Relaxed structures from a DFT study of gaseous TaF4(NHtBu); name: (tert-butylamido)tetrafluorotantalum

They can include metastable forms and fragments. An ion may have rearranged or come apart. Learned potentials proposed many of the starting structures.

The cation of TaF4(NHtBu) (4 C, 4 F, 10 H, 1 N and 1 Ta atoms, charge +1, doublet), relaxed in ωB97X-D3(BJ):
20
pbc="F F F"
Ta 2.366 -0.631 0.096
F 2.084 0.096 1.787
F 3.366 0.77 -0.513
F 3.407 -2.034 0.589
F 1.882 -1.238 -1.596
C 0.158 1.242 -0.524
C -0.676 0.073 0.01
C -1.641 -0.482 -1.06
C -1.444 0.457 1.296
N 0.241 -0.99 0.364
H 0.704 0.97 -1.444
H 0.84 1.646 0.247
H -0.488 2.085 -0.807
H -2.35 0.315 -1.33
H -2.215 -1.337 -0.674
H -1.095 -0.791 -1.964
H -2.019 -0.396 1.686
H -0.758 0.818 2.075
H -2.151 1.262 1.044
H -0.211 -1.836 0.719

The anion of TaF4(NHtBu) (4 C, 4 F, 10 H, 1 N and 1 Ta atoms, charge -1, doublet), relaxed in ωB97X-D3(BJ):
20
pbc="F F F"
Ta -0.937 -2.147 0.806
F 0.109 -2.794 2.29
F -2.691 -2.417 0.053
F -1.793 -0.872 2.095
F -0.168 -3.556 -0.399
C 0.863 0.94 1.088
C 0.299 0.528 -0.282
C 1.266 0.968 -1.39
C -1.067 1.204 -0.492
N 0.142 -0.93 -0.334
H 0.985 2.036 1.162
H 0.18 0.609 1.885
H 1.842 0.462 1.253
H 2.251 0.491 -1.253
H 1.41 2.062 -1.383
H 0.877 0.679 -2.381
H -1.768 0.876 0.291
H -1.486 0.916 -1.47
H -0.984 2.305 -0.451
H 0.67 -1.361 -1.086

The neutral form of TaF3(NHtBu) (4 C, 3 F, 10 H, 1 N and 1 Ta atoms, doublet), relaxed in ωB97X-D3(BJ):
19
pbc="F F F"
Ta -0.695 -2.15 -1.235
F 0.456 -3.626 -0.941
F -0.386 -1.886 -3.079
F -2.555 -1.796 -1.212
C -0.73 0.955 1.472
C 0.162 0.392 0.359
C 1.641 0.651 0.673
C -0.212 1.029 -0.983
N -0.069 -1.059 0.253
H -0.587 2.043 1.579
H -1.791 0.761 1.25
H -0.489 0.486 2.44
H 2.281 0.239 -0.122
H 1.842 1.73 0.762
H 1.926 0.173 1.625
H -1.269 0.833 -1.231
H 0.421 0.643 -1.799
H -0.078 2.12 -0.942
H 0.134 -1.536 1.131

The cation of TaF3(NHtBu) (4 C, 3 F, 10 H, 1 N and 1 Ta atoms, charge +1, singlet), relaxed in ωB97X-D3(BJ):
19
pbc="F F F"
Ta -0.699 -1.979 -1.186
F -0.546 -3.751 -0.817
F 0.13 -1.604 -2.781
F -2.479 -1.526 -1.242
C -0.748 0.829 1.451
C 0.213 0.377 0.35
C 1.657 0.776 0.648
C -0.228 0.897 -1.023
N 0.145 -1.124 0.266
H -0.706 1.923 1.556
H -1.786 0.544 1.218
H -0.472 0.386 2.42
H 2.343 0.405 -0.128
H 1.738 1.873 0.686
H 1.98 0.382 1.625
H -1.239 0.535 -1.311
H 0.506 0.669 -1.81
H -0.343 1.99 -1
H 0.537 -1.602 1.076

The anion of TaF3(NHtBu) (4 C, 3 F, 10 H, 1 N and 1 Ta atoms, charge -1, singlet), relaxed in ωB97X-D3(BJ):
19
pbc="F F F"
Ta -0.61 -1.916 -1.808
F 0.792 -3.226 -1.666
F -1.512 -2.917 -3.207
F -1.953 -0.541 -1.858
C -1.139 0.331 1.168
C 0.193 0.355 0.397
C 1.35 0.512 1.396
C 0.199 1.551 -0.571
N 0.359 -0.892 -0.35
H -1.293 1.269 1.732
H -1.973 0.195 0.466
H -1.149 -0.515 1.874
H 2.317 0.536 0.866
H 1.254 1.445 1.978
H 1.364 -0.334 2.105
H -0.611 1.438 -1.307
H 1.153 1.586 -1.121
H 0.061 2.506 -0.031
H 1.198 -1.381 -0.062
